Relaxed surfaces of MgBe4Se5 (Cmc21)

Miller indices refer to the conventional cell with roughly a = 18.8 Å, b = 6.5 Å, c = 6.1 Å. A slab's termination, or an adsorbate's site, needn't be the most stable one. Unless it was free, the lattice is the bulk crystal's, which may come from another functional.

A (100) slab (16 Be, 4 Mg and 20 Se atoms), relaxed in r2SCAN+rVV10 with the first 18 atoms held:
40
Lattice="6.1001 0 0 0 6.4628 0 0 0 31.5983" pbc="T T F"
Mg 0.041 1.124 12.837
Se 3.613 1.353 12.837
Se 0.563 5.11 12.837
Mg 3.091 5.339 12.837
Be 3.036 2.196 14.854
Be 6.086 4.266 14.854
Se 0.811 2.211 14.987
Se 3.861 4.252 14.987
Se 3.837 1.042 16.612
Se 0.787 5.42 16.612
Be 0.005 1.076 16.716
Be 3.055 5.387 16.716
Be 3.055 2.155 18.41
Be 0.005 4.308 18.41
Se 0.787 2.189 18.514
Se 3.837 4.274 18.514
Se 3.861 1.02 20.139
Se 0.811 5.442 20.139
Se 0.8 2.161 7.101
Se 3.85 4.302 7.101
Be 2.858 2.475 7.661
Be 5.908 3.988 7.661
Be 0.026 1.103 8.895
Be 3.077 5.36 8.895
Se 3.842 1.039 9.019
Se 0.792 5.424 9.019
Se 0.809 2.201 10.692
Se 3.859 4.262 10.692
Be 3.041 2.197 10.822
Be 6.091 4.266 10.822
Be 6.086 1.032 20.239
Be 3.036 5.431 20.239
Se 0.583 1.879 22.246
Se 3.633 4.584 22.246
Mg 3.155 2.081 22.373
Mg 0.105 4.382 22.373
Be 5.858 0.658 23.873
Be 2.808 5.805 23.873
Se 3.877 1.047 24.57
Se 0.827 5.416 24.57

A (100) slab (16 Be, 4 Mg and 20 Se atoms), relaxed in r2SCAN+rVV10:
40
Lattice="6.1001 0 0 0 6.4628 0 0 0 31.5295" pbc="T T F"
Se 0.795 2.171 7.229
Se 3.845 4.292 7.229
Be 2.859 2.463 7.664
Be 5.909 3.999 7.664
Se 3.871 0.988 8.856
Se 0.821 5.475 8.856
Be 6.099 1.072 8.977
Be 3.049 5.391 8.977
Se 0.581 1.888 11.032
Mg 3.122 2.083 11.041
Mg 0.072 4.379 11.041
Se 3.631 4.575 11.032
Be 0.018 1.045 13.052
Be 3.068 5.417 13.052
Se 3.893 1.009 13.19
Se 0.843 5.453 13.19
Se 0.819 2.195 14.812
Se 3.869 4.268 14.812
Be 3.087 2.15 14.918
Be 0.037 4.313 14.918
Be 0.037 1.082 16.612
Be 3.087 5.381 16.612
Se 3.869 1.036 16.717
Se 0.819 5.426 16.717
Se 0.843 2.222 18.339
Se 3.893 4.241 18.339
Be 3.068 2.186 18.477
Be 0.018 4.277 18.477
Mg 0.072 1.148 20.489
Se 3.631 1.344 20.498
Se 0.581 5.119 20.498
Mg 3.122 5.315 20.489
Be 3.049 2.159 22.553
Be 6.099 4.304 22.553
Se 0.821 2.244 22.674
Se 3.871 4.219 22.674
Be 5.909 0.768 23.865
Be 2.859 5.695 23.865
Se 3.845 1.06 24.301
Se 0.795 5.403 24.301

A (110) slab (16 Be, 4 Mg and 20 Se atoms), relaxed in r2SCAN+rVV10:
40
Lattice="6.1001 0 0 0 9.9888 0 0 0 26.0101" pbc="T T F"
Se 3.859 0.292 6.996
Be 5.845 0.316 7.718
Se 0.822 2.172 7.814
Be 2.908 1.813 8.141
Se 3.85 6.087 8.355
Se 0.612 8.449 8.559
Mg 3.196 8.499 8.684
Be 5.822 6.478 8.932
Be 0.052 2.927 9.747
Se 3.874 2.861 9.792
Be 3.108 4.984 10.109
Se 0.809 5.032 10.174
Mg 0.103 9.317 10.952
Se 3.65 9.354 11.095
Be 3.082 1.539 11.427
Se 0.853 1.692 11.431
Se 3.867 5.7 12.133
Be 0.035 5.626 12.236
Be 3.088 7.76 12.595
Se 0.855 7.649 12.686
Se 3.905 2.34 13.325
Be 0.038 2.229 13.415
Be 3.085 4.363 13.774
Se 0.817 4.288 13.877
Se 3.903 8.297 14.579
Be 0.032 8.45 14.583
Se 0.6 0.635 14.915
Mg 3.153 0.672 15.058
Se 3.859 4.957 15.836
Be 0.058 5.004 15.901
Se 0.824 7.128 16.218
Be 3.102 7.061 16.263
Be 2.772 3.511 17.078
Mg 0.146 1.49 17.327
Se 3.662 1.54 17.452
Se 0.8 3.901 17.655
Be 5.958 8.176 17.869
Se 3.872 7.817 18.196
Be 2.795 9.673 18.292
Se 0.809 9.697 19.014

A (530) slab (48 Be, 12 Mg and 60 Se atoms), relaxed in r2SCAN+rVV10:
120
Lattice="6.1001 0 0 0 32.6352 0 0 0 24.1586" pbc="T T F"
Se 0.489 30.258 6.928
Se 3.897 22.073 6.977
Se 0.853 11.226 7.162
Se 3.878 15.139 7.334
Se 3.915 27.83 7.32
Se 3.873 2.241 7.398
Se 3.522 8.651 7.423
Se 0.825 17.268 7.356
Se 0.826 4.467 7.472
Se 0.854 24.05 7.495
Mg 2.906 30.076 7.522
Mg 5.979 9.004 7.709
Be 5.891 22.197 7.701
Be 2.797 10.645 7.807
Be 5.902 28.423 7.799
Be 5.915 2.65 7.941
Be 5.925 15.464 7.912
Be 2.878 16.933 7.876
Be 2.94 23.755 7.869
Be 2.877 4.054 7.985
Se 0.595 20.547 8.895
Se 3.895 12.076 9.042
Mg 3.143 20.728 8.981
Be 0.048 12 9.064
Be 0.025 18.342 9.119
Mg 0.063 31.511 9.094
Be 3.097 1.261 9.245
Be 3.107 14.181 9.177
Se 3.88 18.293 9.231
Se 0.843 1.305 9.286
Se 3.876 5.443 9.343
Be 3.066 7.548 9.31
Se 0.822 14.125 9.33
Be 0.082 25.092 9.289
Be 3.14 27.133 9.261
Se 0.843 27.218 9.32
Be 0.066 5.361 9.366
Se 3.903 25.01 9.369
Se 3.63 31.673 9.365
Se 0.832 7.439 9.454
Se 0.612 10.72 10.886
Se 3.897 2.336 11.048
Mg 3.146 10.85 11.144
Se 3.869 15.197 11.086
Be 0.042 15.302 11.118
Be 3.091 17.338 11.116
Se 0.817 17.432 11.065
Mg 0.091 21.771 11.087
Se 3.883 28.261 11.09
Be 0.028 2.24 11.168
Be 3.096 4.413 11.212
Se 3.895 8.439 11.193
Be 0.025 8.548 11.19
Se 3.648 21.856 11.245
Be 3.085 24.041 11.218
Se 0.859 24.178 11.171
Be 0.055 28.211 11.206
Se 0.845 30.295 11.212
Be 3.078 30.374 11.157
Se 0.823 4.357 11.262
Se 0.598 0.967 12.914
Be 0.046 18.41 12.946
Se 3.873 18.466 12.897
Se 3.895 25.163 12.946
Be 0.035 31.418 12.94
Be 0.041 5.485 13.042
Be 3.092 7.522 13.041
Mg 0.096 11.973 13.014
Be 3.075 14.275 12.969
Se 0.845 14.384 12.965
Be 3.078 20.583 12.99
Be 0.028 25.085 13.002
Be 3.105 27.248 12.953
Se 3.909 31.281 12.988
Mg 3.141 1.053 13.072
Se 3.867 5.392 13.094
Se 0.819 7.626 13.072
Se 0.847 20.487 13.111
Se 0.833 27.198 13.069
Se 3.662 12.103 13.273
Se 3.882 15.385 14.704
Se 3.872 8.698 14.829
Be 0.016 15.276 14.849
Se 0.826 17.38 14.816
Be 3.116 17.462 14.793
Se 0.58 23.785 14.794
Se 3.893 28.24 14.839
Se 0.853 30.449 14.789
Se 0.83 4.53 14.928
Se 3.893 21.519 14.873
Be 0.047 21.562 14.914
Be 0.089 28.326 14.898
Be 3.132 30.367 14.87
Be 3.075 4.481 15.04
Be 0.057 8.643 14.982
Se 0.845 10.747 15.116
Be 3.098 10.823 15.094
Mg 3.113 23.948 15.065
Mg 0.093 2.095 15.178
Se 3.645 2.277 15.264
Be 2.875 7.36 16.246
Be 5.927 18.769 16.174
Be 2.864 20.173 16.217
Be 5.928 5.891 16.282
Be 5.99 31.703 16.289
Be 5.847 12.178 16.352
Mg 2.929 13.819 16.449
Be 2.852 27.036 16.36
Be 2.841 0.626 16.458
Mg 5.956 25.382 16.636
Se 0.472 14.172 16.735
Se 3.876 18.356 16.687
Se 3.904 31.409 16.664
Se 3.875 5.556 16.802
Se 0.828 7.684 16.825
Se 0.823 20.583 16.761
Se 0.865 27.629 16.839
Se 3.903 11.597 16.997
Se 0.847 0.75 17.181
Se 3.539 25.201 17.231

A (310) slab (24 Be, 6 Mg and 30 Se atoms), relaxed in r2SCAN+rVV10 with the first 24 atoms held:
60
Lattice="6.1001 0 0 0 13.5393 0 0 0 27.8166" pbc="T T F"
Se 3.837 9.337 11.535
Be 0.005 9.288 11.633
Se 0.563 1.345 11.672
Mg 3.091 1.509 11.832
Be 6.086 12.872 12.527
Se 0.811 5.397 12.621
Se 3.861 12.769 12.612
Be 3.036 5.295 12.705
Mg 0.041 3.118 13.401
Se 3.613 3.283 13.561
Be 3.055 8.878 13.599
Se 0.787 8.83 13.698
Se 3.861 6.859 14.046
Be 6.086 6.777 14.15
Be 3.055 12.375 14.642
Se 0.787 12.472 14.591
Be 0.005 10.42 15.102
Se 3.837 10.322 15.153
Be 3.036 2.478 15.594
Se 0.811 2.396 15.699
Se 3.837 0.425 16.047
Be 0.005 0.376 16.145
Se 0.563 5.972 16.183
Mg 3.091 6.136 16.343
Se 0.405 10.207 7.039
Mg 2.805 10.125 7.665
Se 0.765 0.825 7.94
Se 3.854 7.922 8.008
Be 5.835 8.641 8.326
Be 2.694 0.562 8.691
Mg 0.076 12.078 8.753
Se 3.598 12.143 9.026
Se 0.759 4.225 9.149
Se 3.863 2.227 9.446
Be 0.057 2.148 9.562
Be 2.804 4.11 9.61
Be 3.075 7.747 10.059
Se 0.78 7.821 10.081
Be 0.025 5.724 10.575
Se 3.843 5.693 10.672
Se 0.786 11.319 11.138
Be 3.018 11.374 11.103
Be 6.073 3.959 16.999
Se 3.855 3.856 17.086
Se 0.795 10.012 17.176
Be 3.048 9.998 17.283
Mg 0.051 7.713 18.033
Se 3.602 7.917 18.101
Be 5.838 11.59 18.203
Se 0.807 13.467 18.222
Be 3.152 13.48 18.17
Se 3.812 11.447 18.743
Be 5.819 1.589 19.141
Se 0.8 3.492 19.095
Be 3.127 3.4 19.152
Se 3.809 1.382 19.725
Be 2.794 6.688 19.728
Be 5.896 5.165 20.086
Se 0.788 7.028 20.352
Se 3.825 4.99 20.542

A (010) slab (32 Be, 8 Mg and 40 Se atoms), relaxed in r2SCAN+rVV10:
80
Lattice="6.1001 0 0 0 18.9033 0 0 0 28.4361" pbc="T T F"
Se 3.86 7.236 7.042
Se 3.86 11.668 7.042
Be 5.846 7.435 7.747
Be 5.846 11.468 7.747
Se 0.608 9.452 7.972
Mg 3.195 9.452 8.081
Se 0.82 5.699 8.408
Se 0.82 13.204 8.408
Be 2.902 6.16 8.608
Be 2.902 12.743 8.608
Se 3.85 2.199 10.155
Se 3.85 16.705 10.155
Be 0.053 5.629 10.48
Se 3.874 5.717 10.508
Mg 0.111 9.452 10.52
Se 3.874 13.186 10.508
Be 0.053 13.275 10.48
Se 3.65 9.452 10.658
Be 5.824 2.003 10.808
Be 5.824 16.9 10.808
Se 0.616 0 11.05
Mg 3.197 0 11.213
Se 0.81 3.766 11.547
Be 3.11 3.802 11.47
Se 0.81 15.138 11.547
Be 3.11 15.101 11.47
Be 3.082 7.492 11.638
Be 3.082 11.412 11.638
Se 0.853 7.339 11.686
Se 0.853 11.565 11.686
Mg 0.093 0 13.592
Se 3.869 3.783 13.615
Se 3.869 15.12 13.615
Be 0.036 3.88 13.687
Se 3.906 7.347 13.69
Be 0.039 7.473 13.738
Be 0.039 11.43 13.738
Se 3.906 11.556 13.69
Be 0.036 15.023 13.687
Se 3.65 0 13.754
Be 3.089 1.978 14.698
Se 0.856 2.105 14.746
Be 3.086 5.572 14.749
Se 0.6 9.452 14.682
Be 3.086 13.332 14.749
Se 0.856 16.799 14.746
Be 3.089 16.925 14.698
Se 0.819 5.669 14.821
Mg 3.143 9.452 14.844
Se 0.819 13.235 14.821
Se 3.903 2.113 16.75
Se 3.903 16.79 16.75
Be 0.032 1.96 16.798
Be 0.032 16.943 16.798
Se 3.86 5.686 16.889
Se 3.86 13.217 16.889
Be 0.06 5.649 16.966
Be 0.06 13.254 16.966
Mg 0.147 9.452 17.223
Se 3.666 9.452 17.387
Be 2.774 7.448 17.628
Be 2.774 11.455 17.628
Se 0.6 0 17.778
Mg 3.161 0 17.916
Se 0.824 3.734 17.928
Se 0.824 15.169 17.928
Be 3.103 3.823 17.956
Be 3.103 15.08 17.956
Se 0.8 7.253 18.282
Se 0.8 11.65 18.282
Be 5.952 3.291 19.828
Be 5.952 15.612 19.828
Se 3.87 3.752 20.028
Se 3.87 15.151 20.028
Mg 0.145 0 20.355
Se 3.658 0 20.464
Be 2.796 2.016 20.69
Be 2.796 16.887 20.69
Se 0.81 2.216 21.394
Se 0.81 16.687 21.394

A (510) slab (32 Be, 8 Mg and 40 Se atoms), relaxed in r2SCAN+rVV10:
80
Lattice="6.1001 0 0 0 18.7186 0 0 0 25.5877" pbc="T T F"
Se 0.791 2.208 6.934
Se 0.423 16.679 7.06
Se 0.784 5.839 7.397
Se 0.793 9.526 7.354
Se 0.802 13.123 7.448
Mg 2.819 16.859 7.567
Be 2.717 2.154 7.732
Be 2.826 5.829 7.832
Se 3.897 3.955 8.036
Be 2.803 9.473 7.973
Be 2.815 13.094 8.028
Be 0.089 3.882 8.196
Mg 0.105 0.164 8.275
Be 0.121 7.699 8.4
Be 0.089 14.966 8.443
Se 3.632 0.338 8.543
Se 3.886 7.63 8.458
Be 0.141 11.308 8.51
Se 3.893 11.288 8.505
Se 3.902 14.863 8.625
Se 0.608 3.553 10.412
Mg 3.151 3.77 10.519
Se 0.85 7.802 10.513
Be 3.066 7.71 10.603
Se 0.817 15.085 10.623
Be 3.047 0.031 10.747
Se 0.831 11.377 10.693
Be 3.092 11.375 10.655
Be 3.077 15.014 10.728
Se 0.821 18.703 10.771
Se 3.912 9.527 11.542
Mg 0.095 5.694 11.647
Be 0.042 9.509 11.645
Be 0.031 1.818 11.726
Be 0.055 13.248 11.661
Se 3.866 16.888 11.696
Se 3.899 1.753 11.849
Se 3.666 5.897 11.775
Se 3.881 13.175 11.753
Be 0.042 16.875 11.755
Se 0.848 13.37 13.739
Se 0.831 1.949 13.835
Se 0.615 9.227 13.813
Be 3.092 16.967 13.832
Be 3.105 1.875 13.927
Be 3.092 5.615 13.943
Mg 3.145 9.43 13.941
Be 3.081 13.306 13.862
Se 0.815 16.954 13.892
Se 0.862 5.597 14.046
Se 3.871 15.139 14.817
Be 6.097 15.093 14.84
Be 0.027 0.11 14.86
Be 0.042 3.748 14.933
Se 3.881 3.746 14.894
Se 3.867 0.039 14.964
Be 0.016 7.414 14.985
Se 3.9 7.322 15.074
Mg 0.101 11.353 15.069
Se 3.659 11.57 15.176
Se 0.852 0.261 16.963
Se 0.582 14.785 17.045
Be 3.139 0.158 17.145
Se 0.843 3.835 17.083
Be 3.191 3.815 17.078
Se 0.836 7.493 17.13
Be 3.171 7.424 17.187
Mg 3.155 14.96 17.312
Be 3.139 11.241 17.392
Be 5.865 2.029 17.56
Be 5.853 5.65 17.615
Se 0.847 11.169 17.552
Be 5.876 9.294 17.756
Be 5.767 12.97 17.855
Mg 5.869 16.983 18.021
Se 3.852 2.001 18.14
Se 3.843 5.598 18.233
Se 3.834 9.284 18.191
Se 3.473 17.163 18.527
Se 3.841 12.915 18.654
